Relaxed surfaces of Rb3W2O8 (P2/c)

Miller indices refer to the conventional cell with roughly a = 8.1 Å, b = 6.4 Å, c = 10.8 Å, beta = 114.4°. A slab's termination, or an adsorbate's site, needn't be the most stable one. Unless it was free, the lattice is the bulk crystal's, which may come from another functional.

A (21-2) slab (64 O, 24 Rb and 16 W atoms, net moment 8 μB), relaxed in r2SCAN with the first 52 atoms held:
104
Lattice="10.1682 0 0 -2.6948 14.7164 0 0 0 31.2341" pbc="T T F"
Rb -1.443 8.177 12.433
O 6.235 10.421 12.476
O 7.67 2.982 12.601
W 8.554 4.483 12.875
O 3.941 12.168 12.9
O 5.365 0.277 12.953
Rb 8.3 0.265 13.135
O 1.067 0.105 13.22
O 1.018 12.646 13.428
O 7.45 5.616 13.64
W 5.351 11.287 13.732
O 0.204 6.294 13.859
Rb 5.179 7.211 13.927
Rb 4.989 3.168 13.952
O -0.204 4.085 14.021
W 2.122 13.809 14.147
O 2.719 4.764 14.239
O 6.455 12.45 14.451
Rb 1.868 10.114 14.745
O -1.067 10.275 14.659
O 4.803 10.102 14.926
W 1.614 5.897 15.004
O 3.533 12.927 14.98
O 2.498 7.397 15.278
Rb 1.443 2.202 15.446
O 1.239 14.674 15.403
O 8.93 0.894 15.831
Rb -1.443 13.367 15.788
O 7.67 8.172 15.956
W -1.614 9.672 16.23
O 6.635 2.641 16.254
O 5.365 5.467 16.308
Rb 8.3 5.455 16.489
O 1.067 5.294 16.575
O 3.713 3.119 16.783
O 7.45 10.805 16.995
W 8.046 1.76 17.087
O 0.204 11.483 17.213
Rb 4.989 8.358 17.307
Rb 5.179 12.4 17.282
O -0.204 9.275 17.375
W 4.817 4.282 17.502
O 2.719 9.953 17.594
O 9.15 2.923 17.806
O 1.628 0.748 18.014
Rb 4.563 0.587 18.1
O 7.498 0.575 18.281
O 6.228 3.4 18.334
W 1.614 11.086 18.359
O 2.498 12.587 18.633
O 3.934 5.148 18.758
Rb 1.443 7.392 18.801
O 8.965 0.649 8.215
Rb 8.669 3.479 9.062
O 5.889 12.585 9.068
O 6.145 4.915 9.281
O 3.864 6.737 9.588
W 6.018 14.274 9.557
Rb 5.483 9.797 9.697
O 2.709 9.887 9.724
O 0.881 7.595 10.046
O 7.188 0.028 10.342
W 5.333 5.989 10.422
Rb 2.364 12.669 10.592
Rb 5.227 2.035 10.704
O 0.5 2.056 10.722
W 2.041 8.655 10.811
O -0.015 14.359 10.825
O 7.376 14.439 10.805
O 6.414 7.276 10.972
O 9.119 5.099 11.326
Rb 1.859 4.958 11.393
W 1.579 0.752 11.643
O 3.394 7.671 11.62
O 4.809 4.954 11.76
O 2.626 2.148 12.043
O 1.152 9.518 12.082
Rb -1.387 11.967 12.302
Rb 1.387 3.601 18.932
O 9.016 6.051 19.152
O 7.543 13.42 19.191
O 5.359 10.615 19.474
W 1.116 0.1 19.591
O 6.775 7.898 19.614
Rb -1.859 10.611 19.841
O 1.05 10.47 19.909
O 3.754 8.292 20.262
O 2.792 1.13 20.429
O 0.015 1.209 20.409
W 8.127 6.914 20.423
O -0.5 13.512 20.512
Rb 4.941 13.534 20.53
Rb 7.804 2.9 20.642
W 4.835 9.579 20.812
O 5.675 0.825 20.892
O -0.881 7.974 21.188
O 7.46 5.682 21.51
Rb 4.685 5.772 21.537
O 6.305 8.832 21.646
W 4.15 1.295 21.677
O 4.023 10.654 21.953
O 4.279 2.983 22.166
Rb 1.499 12.089 22.172
O 3.898 0.203 23.019

A (10-2) slab (32 O, 12 Rb and 8 W atoms, net moment 4 μB), relaxed in r2SCAN with the first 22 atoms held:
52
Lattice="6.1795 0 0 0 15.1422 0 0 0 26.6299" pbc="T T F"
O 0.883 0.888 11.307
O 5.296 8.459 11.307
O 5.984 3.631 11.657
O 0.195 11.202 11.657
O 1.518 6.594 11.901
O 4.661 14.165 11.901
O 2.58 3.149 12.014
O 3.599 10.72 12.014
Rb 4.489 5.889 12.324
Rb 1.691 13.46 12.324
Rb 4.573 1.6 13.315
Rb 1.607 9.171 13.315
Rb 1.691 4.882 14.306
Rb 4.489 12.453 14.306
O 2.58 0.051 14.616
O 3.599 7.622 14.616
O 4.661 4.177 14.729
O 1.518 11.748 14.729
O 0.195 7.14 14.973
O 5.984 14.711 14.973
O 0.883 2.312 15.323
O 5.296 9.883 15.323
Rb 1.578 0.494 8.207
Rb 4.152 4.162 9.212
O 1.524 3.004 9.349
O 2.505 6.514 9.258
Rb 1.909 11.351 9.274
O 3.547 14.133 9.263
O 4.676 10.713 9.374
O 0.201 13.671 9.573
O 5.917 6.066 9.698
O 5.257 1.213 9.918
O 0.917 8.853 10.014
W 1.126 7.004 10.219
W 4.983 14.543 10.207
W 5.012 10.263 11.039
W 1.166 2.704 11.059
W 1.167 0.508 15.591
W 5.013 8.067 15.571
W 5.054 3.767 16.41
W 1.196 11.37 16.423
O 5.262 1.918 16.616
O 0.923 9.558 16.712
O 0.263 4.705 16.932
O 5.979 12.242 17.057
O 1.503 0.058 17.256
O 4.656 7.767 17.281
O 3.674 4.257 17.372
Rb 2.027 6.609 17.417
O 2.633 11.78 17.367
Rb 4.271 14.562 17.356
Rb 4.602 10.277 18.423
